Relaxed point defects in CuScO2 (R-3m)

Each is one defect in a periodic cell, named by the atoms that it adds and removes. Nearby atoms may have rearranged, and its site needn't be the most stable one. Unless it was free, the lattice is the bulk crystal's, which may come from another functional.

Mg in place of one Sc atom (Cu15MgO30Sc14, charge -1), loosely relaxed in r2SCAN:
60
Lattice="4.8239 -8.3553 0 -3.2159 -7.4269 5.6774 -8.0398 -0.9284 -5.6774" pbc="T T T"
O -3.212 -9.28 -3.855
O -4.821 -6.498 -3.861
O -6.43 -3.711 -3.858
Sc -4.827 -10.21 -2.839
Sc -1.6 -10.209 -2.839
Sc -6.434 -7.425 -2.838
Sc -3.209 -7.417 -2.838
Sc -8.044 -4.646 -2.843
Sc -4.816 -4.638 -2.84
O -6.434 -11.135 -1.828
O -3.214 -11.139 -1.824
O -8.034 -8.352 -1.817
O -4.821 -8.352 -1.822
O -1.606 -8.352 -1.821
O 1.604 -8.349 -1.816
O -9.646 -5.571 -1.824
O -6.431 -5.564 -1.819
O -3.21 -5.563 -1.827
O 0.003 -5.572 -1.816
O -4.818 -2.783 -1.828
O -1.598 -2.778 -1.822
Cu -4.824 -13.929 -0.001
Cu -6.436 -11.141 -0.007
Cu -3.213 -11.147 0.002
Cu 0.008 -11.139 -0.006
Cu -8.037 -8.36 0.005
Cu -4.824 -8.352 0.004
Cu -1.605 -8.35 0.005
Cu -11.249 -8.346 -0.004
Cu 1.609 -8.346 0.006
Cu -6.43 -5.565 0.005
Cu -3.212 -5.562 -0.005
Cu 0.002 -5.57 0.005
Cu -1.607 -2.78 -0.007
O -4.822 -13.922 1.821
O -1.603 -13.923 1.827
O -6.432 -11.141 1.816
O -3.212 -11.127 1.818
O 0.007 -11.142 1.816
O 3.219 -11.137 1.819
O -8.034 -8.356 1.827
O -4.811 -8.359 1.819
O -1.612 -8.358 1.82
O 1.608 -8.351 1.829
O -3.213 -5.564 1.817
O 0.001 -5.572 1.827
Sc -3.207 -14.846 2.83
Sc 1.605 -12.07 2.844
Sc -4.79 -12.024 2.837
Sc -1.627 -12.031 2.838
Sc -6.375 -9.277 2.838
Mg -3.214 -9.281 2.837
Sc -0.05 -9.285 2.836
Sc -4.801 -6.534 2.837
Sc -1.634 -6.54 2.839
O 0 -12.996 3.846
O -1.616 -10.204 3.853
O -3.213 -7.432 3.857
Cu 0.002 -12.997 5.669
Cu -1.601 -10.209 5.67
